Relaxed structures from a DFT study of interstitial Cl in amorphous In-Ga-Zn oxide (In:Ga:Zn = 1:3:6)

They can include metastable forms and reference structures, such as a clean host or a free molecule. Learned potentials proposed many of the starting structures, and made any amorphous part.

A periodic cell (ClGa21In7O84Zn42, charge -1), relaxed in r2SCAN:
155
Lattice="12.5287 0 0 0 12.5287 0 0 0 12.5287" pbc="T T T"
O 10.483 5.982 0.046
O 4.902 4.154 0.096
Zn 9.298 4.362 0.055
O 1.626 5.133 0.128
O 4.709 12.036 0.215
Zn 11.65 1.883 0.287
Zn 3.574 5.543 0.542
In 8.531 8.903 0.57
Ga 9.52 12.196 0.555
O 3.299 9.299 0.741
O 6.537 1.896 0.842
O 7.389 5.14 0.87
O 10.526 3.236 0.996
O 6.656 9.708 0.995
Zn 5.043 8.557 1.241
O 9.75 10.48 1.299
Ga 6.333 3.638 1.389
Zn 1.905 2.144 1.642
O 0.201 10.056 1.618
Zn 4.97 0.787 1.674
O 0.244 0.965 1.685
Zn 1.427 8.441 1.673
O 0.097 6.673 1.77
Zn 1.191 11.769 1.92
Ga 1.22 5.251 2.015
Zn 10.713 6.738 2.025
O 9.435 0.668 2.088
O 8.841 7.555 2.067
O 2.937 5.852 2.319
O 3.29 1.137 2.507
Zn 7.997 5.882 2.598
Ga 11.165 10.214 2.576
Zn 7.041 10.796 2.641
O 6.476 12.527 2.648
O 8.12 3.127 2.743
Ga 10.007 3.435 2.72
O 1.029 3.581 2.664
Ga 7.809 1.246 2.788
O 5.213 3.575 2.801
Zn 11.25 0.814 2.98
O 5.012 7.992 3.047
O 9.902 5.248 3.064
O 10.983 8.586 3.386
Ga 3.517 7.076 3.544
O 1.995 8.161 3.567
O 1.984 11.401 3.702
O 11.381 11.602 3.741
Zn 9.071 8.528 3.881
O 11.011 2.482 3.971
O 7.588 9.675 3.957
Ga 2.821 0.48 4.135
Ga 5.301 4.667 4.189
O 7.015 5.44 4.185
Zn 5.814 9.053 4.445
Zn 0.073 8.038 4.457
O 7.859 1.422 4.661
In 0.646 3.054 4.67
Zn 2.513 9.736 4.694
Zn 7.687 3.436 4.751
O 4.277 5.996 4.842
O 1.26 1.12 4.922
Zn 10.179 5.675 4.983
O 12.007 6.315 5.015
Zn 0.329 11.743 5.005
O 4.297 0.537 5.218
O 4.296 9.992 5.277
O 9.101 7.279 5.357
O 0.67 9.617 5.489
O 5.755 3.482 5.65
O 1.811 4.599 5.588
Zn 7.226 6.716 5.64
O 9.16 4.14 5.792
Zn 10.38 2.571 5.94
Ga 8.014 0.382 6.148
Ga 5.123 1.819 6.187
O 6.399 8.339 6.19
O 11.966 3.62 6.342
Ga 0.258 5.31 6.329
Zn 3.093 5.827 6.38
Zn 4.758 11.52 6.393
O 8.514 11.19 6.502
O 3.043 7.681 6.835
O 9.569 1.111 6.895
O 6.383 0.691 6.992
Zn 9.843 7.911 6.998
Zn 4.647 8.614 6.991
O 12.244 11.759 6.964
Zn 7.393 9.778 7.098
Ga 0.14 9.894 7.22
Zn 10.263 11.589 7.32
O 7.119 5.855 7.39
Zn 5.749 4.431 7.464
O 10.943 9.371 7.594
O 10.502 6.159 7.672
Cl 2.793 12.012 7.697
In 8.953 4.746 7.802
O 0.737 6.244 7.827
O 5.516 10.396 7.793
O 4.425 2.198 7.865
O 3.882 4.849 7.907
Zn 0.619 0.6 8.137
O 1.336 2.477 8.419
O 8.477 8.593 8.353
Ga 3.018 3.216 8.451
O 7.134 3.431 8.495
Zn 2.063 7.639 8.478
O 1.148 9.345 8.614
Zn 6.182 1.627 8.809
Zn 9.426 1.611 8.826
O 10.082 3.434 8.916
Ga 11.832 6.2 8.949
O 11.327 1.027 9.117
In 7.081 7.194 9.06
O 5.24 8.069 9.176
O 9.792 11.364 9.303
In 12.038 3.023 9.416
Ga 5.189 9.877 9.547
Zn 1.981 10.738 9.57
Zn 4.039 5.756 9.711
In 10.204 9.264 9.661
O 7.846 1.019 9.758
O 8.484 5.718 9.837
Zn 8.034 11.642 9.983
O 0.829 12.229 9.981
Ga 7.321 4.24 10.13
O 2.636 6.906 10.159
O 11.315 7.443 10.204
O 3.238 3.765 10.258
O 12.429 4.972 10.25
O 5.928 5.495 10.252
Ga 11.375 12.104 10.336
O 6.567 10.572 10.487
O 3.586 10.161 10.561
O 5.6 1.91 10.722
O 11.504 10.333 10.928
Zn 9.633 6.684 11.02
O 8.783 8.436 11.156
O 0.254 2.36 11.314
Zn 1.573 3.755 11.34
Zn 1.492 0.775 11.472
Ga 4.244 2.789 11.54
O 8.091 3.286 11.473
Ga 7.258 1.575 11.597
Zn 3.041 8.098 11.575
In 0.012 6.448 11.913
O 10.795 0.324 11.967
O 7.942 12.355 12.128
Zn 6.074 5.874 12.154
O 1.097 8.206 12.219
Zn 0.322 10.016 12.154
O 2.743 2.062 12.343
Zn 6.332 11.206 12.282
Ga 3.393 10.887 12.355
O 4.66 7.088 12.5
O 1.703 11.585 12.488

A periodic cell (ClGa21In7O84Zn42, charge -1), relaxed in HSE06:
155
Lattice="12.5287 0 0 0 12.5287 0 0 0 12.5287" pbc="T T T"
O 10.476 5.969 0.028
O 4.894 4.143 0.086
Zn 9.289 4.349 0.05
O 1.611 5.127 0.131
O 4.718 12.004 0.237
Zn 11.643 1.881 0.285
Zn 3.574 5.516 0.571
In 8.543 8.913 0.586
Ga 9.515 12.205 0.558
O 3.305 9.288 0.695
O 6.503 1.903 0.812
O 7.38 5.125 0.873
O 10.51 3.227 1
O 6.667 9.701 0.983
Zn 5.038 8.553 1.236
O 9.741 10.492 1.308
Ga 6.323 3.627 1.384
O 0.19 10.054 1.613
Zn 4.988 0.774 1.674
O 0.257 0.965 1.671
Zn 1.918 2.138 1.655
Zn 1.376 8.411 1.678
O 0.073 6.65 1.773
Zn 1.191 11.759 1.911
Ga 1.205 5.241 2.012
Zn 10.692 6.71 2.01
O 9.448 0.669 2.093
O 8.839 7.551 2.059
O 2.907 5.859 2.322
O 3.31 1.145 2.516
Zn 7.988 5.875 2.593
Ga 11.162 10.226 2.575
Zn 7.047 10.796 2.619
O 6.507 0.01 2.655
Ga 9.995 3.425 2.721
O 1.032 3.58 2.674
Ga 7.844 1.231 2.835
O 8.111 3.107 2.751
O 5.201 3.613 2.787
Zn 11.271 0.822 2.975
O 4.984 8.004 3.045
O 9.887 5.234 3.067
O 10.973 8.609 3.388
Ga 3.501 7.075 3.539
O 1.981 8.159 3.562
O 1.988 11.415 3.698
O 11.397 11.611 3.731
Zn 9.066 8.531 3.884
O 7.574 9.672 3.941
O 11.008 2.484 3.962
Ga 2.824 0.489 4.132
Ga 5.301 4.673 4.19
O 7.009 5.444 4.188
Zn 5.807 9.044 4.446
Zn 0.051 8.053 4.467
O 7.893 1.423 4.689
In 0.653 3.062 4.672
Zn 2.502 9.741 4.669
Zn 7.684 3.441 4.758
O 4.261 5.99 4.825
O 1.266 1.136 4.906
Zn 10.174 5.677 4.984
O 11.996 6.332 5.036
Zn 0.332 11.747 5.008
O 4.294 0.539 5.221
O 4.282 9.979 5.274
O 9.106 7.288 5.363
O 0.667 9.628 5.493
O 5.75 3.474 5.639
O 1.8 4.605 5.585
Zn 7.243 6.714 5.651
O 9.156 4.141 5.804
Zn 10.376 2.571 5.925
Ga 8.024 0.387 6.175
Ga 5.123 1.814 6.189
O 6.401 8.335 6.188
O 11.963 3.63 6.311
Ga 0.255 5.315 6.327
Zn 3.099 5.815 6.38
Zn 4.728 11.507 6.382
O 8.511 11.194 6.511
O 9.579 1.113 6.911
O 3.06 7.66 6.856
O 6.393 0.712 6.996
Zn 9.847 7.906 7.017
Zn 4.649 8.617 6.987
O 12.243 11.765 6.966
Zn 7.389 9.776 7.107
Ga 0.139 9.906 7.222
Zn 10.261 11.587 7.332
O 7.128 5.843 7.394
Zn 5.754 4.416 7.46
O 10.952 9.371 7.607
O 10.494 6.153 7.684
Cl 2.787 12.053 7.684
In 8.961 4.742 7.806
O 0.726 6.238 7.83
O 5.508 10.403 7.784
O 4.418 2.201 7.856
O 3.885 4.833 7.905
Zn 0.606 0.613 8.148
O 1.322 2.499 8.42
O 8.482 8.591 8.365
Ga 3.014 3.211 8.45
O 7.141 3.434 8.497
Zn 2.051 7.643 8.477
O 1.168 9.366 8.595
Zn 6.183 1.63 8.809
Zn 9.436 1.627 8.834
O 10.097 3.448 8.921
Ga 11.828 6.194 8.951
In 7.085 7.189 9.037
O 11.33 1.038 9.141
O 5.277 8.087 9.186
O 9.807 11.361 9.315
In 12.038 3.024 9.441
Ga 5.205 9.891 9.54
Zn 2.003 10.764 9.538
Zn 4.036 5.74 9.702
In 10.221 9.271 9.667
O 7.853 1.031 9.765
O 8.476 5.733 9.84
Zn 8.052 11.663 9.994
O 0.834 12.238 9.98
Ga 7.326 4.252 10.121
O 5.93 5.491 10.246
O 2.656 6.913 10.151
O 11.318 7.443 10.197
O 3.239 3.75 10.254
O 12.418 4.974 10.253
Ga 11.386 12.103 10.342
O 3.607 10.211 10.531
O 6.582 10.587 10.471
O 5.585 1.886 10.712
O 11.531 10.332 10.913
Zn 9.634 6.71 11.012
O 8.829 8.472 11.184
O 0.254 2.363 11.322
Zn 1.59 3.739 11.355
Zn 1.492 0.77 11.482
Ga 4.248 2.778 11.533
O 8.075 3.291 11.463
Ga 7.244 1.582 11.591
Zn 3.032 8.064 11.597
In 12.525 6.426 11.912
O 10.799 0.31 11.975
Zn 6.059 5.85 12.148
O 7.944 12.369 12.133
O 1.076 8.173 12.229
Zn 0.333 9.999 12.152
O 2.745 2.066 12.34
Ga 3.402 10.879 12.329
Zn 6.342 11.2 12.265
O 4.657 7.06 12.526
O 1.717 11.573 12.482

A periodic cell (Ga21In7O84Zn42), relaxed in r2SCAN:
154
Lattice="12.5287 0 0 0 12.5287 0 0 0 12.5287" pbc="T T T"
Zn 9.318 4.33 0.014
O 10.488 5.957 0.019
O 4.928 4.13 0.083
O 1.643 5.107 0.115
O 4.704 12.002 0.227
Zn 11.681 1.825 0.253
Zn 3.59 5.512 0.535
Ga 9.53 12.152 0.518
In 8.512 8.868 0.567
O 6.569 1.85 0.82
O 7.407 5.111 0.837
O 3.28 9.274 0.757
O 10.535 3.177 0.949
O 6.644 9.692 0.975
Zn 5.03 8.527 1.236
O 9.786 10.429 1.224
Ga 6.374 3.598 1.362
Zn 1.92 2.124 1.641
Zn 1.47 8.411 1.636
O 0.199 10.023 1.576
Zn 4.977 0.776 1.669
O 0.253 0.948 1.677
O 0.108 6.645 1.747
Zn 1.173 11.752 1.858
O 9.434 0.626 2.042
Ga 1.231 5.224 2.007
Zn 10.717 6.718 2.005
O 8.823 7.519 2.055
O 2.954 5.802 2.313
O 3.324 1.17 2.546
Ga 11.159 10.174 2.538
O 1.017 3.554 2.644
Zn 8.003 5.833 2.579
Zn 7.007 10.781 2.621
O 8.139 3.099 2.711
Ga 10.027 3.407 2.676
O 6.458 12.52 2.689
Ga 7.82 1.219 2.76
O 5.263 3.499 2.781
Zn 11.238 0.786 2.951
O 9.917 5.216 3.034
O 5.021 7.953 3.04
O 10.978 8.544 3.339
Ga 3.532 7.023 3.542
O 2.009 8.114 3.534
O 1.984 11.379 3.623
O 11.352 11.565 3.698
O 11.013 2.453 3.943
Zn 9.065 8.503 3.856
O 7.591 9.671 3.941
Ga 2.786 0.452 4.117
Ga 5.321 4.598 4.16
O 7.033 5.386 4.181
Zn 0.083 7.999 4.398
Zn 5.82 9.025 4.423
O 7.934 1.395 4.637
In 0.63 3.019 4.647
Zn 2.525 9.714 4.6
Zn 7.71 3.399 4.727
O 4.311 5.929 4.814
O 1.222 1.072 4.917
Zn 0.312 11.707 4.928
Zn 10.176 5.651 4.954
O 11.999 6.301 5
O 4.293 9.987 5.226
O 9.107 7.267 5.344
O 4.118 0.481 5.381
O 0.664 9.618 5.389
O 1.803 4.566 5.539
O 5.738 3.414 5.646
Zn 7.229 6.702 5.612
O 9.168 4.116 5.783
Zn 10.382 2.546 5.909
Ga 8.044 0.355 6.125
Ga 5.09 1.777 6.21
O 6.401 8.336 6.188
O 11.964 3.602 6.327
Ga 0.267 5.291 6.298
Zn 3.126 5.725 6.343
Zn 4.832 11.489 6.328
O 8.534 11.171 6.55
O 3.087 7.584 6.742
O 6.385 0.631 6.93
O 9.606 1.067 6.886
O 12.331 11.755 6.939
Zn 9.887 7.894 6.975
Zn 4.626 8.599 6.971
Zn 7.432 9.729 7.058
Ga 0.202 9.877 7.139
Zn 10.305 11.581 7.339
Zn 5.795 4.421 7.424
O 7.147 5.839 7.363
O 11.02 9.358 7.571
O 10.522 6.147 7.671
In 8.982 4.733 7.788
O 0.755 6.238 7.791
O 5.341 10.399 7.789
O 4.371 2.01 7.908
O 3.919 4.752 7.877
Zn 0.606 0.643 8.044
O 1.34 2.465 8.334
O 8.518 8.577 8.334
O 1.467 9.432 8.339
Ga 3.042 3.149 8.449
Zn 2.132 7.594 8.398
O 7.138 3.396 8.472
Zn 6.187 1.583 8.793
Zn 9.425 1.6 8.807
O 10.098 3.406 8.905
Ga 11.869 6.18 8.931
In 7.093 7.182 9.022
O 11.351 0.995 9.087
O 5.254 8.052 9.143
In 12.06 3.012 9.386
O 9.831 11.315 9.357
Ga 5.125 9.848 9.546
In 10.287 9.241 9.629
O 7.854 0.97 9.718
Zn 4.042 5.699 9.682
Zn 1.768 10.605 9.742
O 8.488 5.71 9.825
O 1.092 12.354 9.793
Zn 8.036 11.589 9.965
Ga 7.326 4.221 10.105
O 2.655 6.882 10.098
O 3.24 3.721 10.245
O 12.451 4.948 10.229
O 5.931 5.47 10.225
O 11.356 7.43 10.185
Ga 11.433 12.101 10.277
O 6.529 10.557 10.445
O 3.529 10.1 10.576
O 11.939 10.326 10.559
O 5.612 1.877 10.708
Zn 9.652 6.684 10.993
O 8.902 8.486 11.155
O 0.271 2.315 11.272
Zn 1.582 3.722 11.345
Zn 1.594 0.782 11.397
O 8.107 3.252 11.433
Ga 4.268 2.768 11.531
Zn 3.052 8.061 11.537
Ga 7.272 1.544 11.569
In 0.02 6.408 11.913
O 10.888 0.183 11.959
Zn 6.076 5.847 12.132
O 7.96 12.314 12.084
O 1.108 8.17 12.184
Zn 0.306 9.977 12.16
Zn 6.324 11.186 12.247
O 2.771 2.051 12.352
Ga 3.385 10.856 12.36
O 1.698 11.579 12.423
O 4.659 7.069 12.476
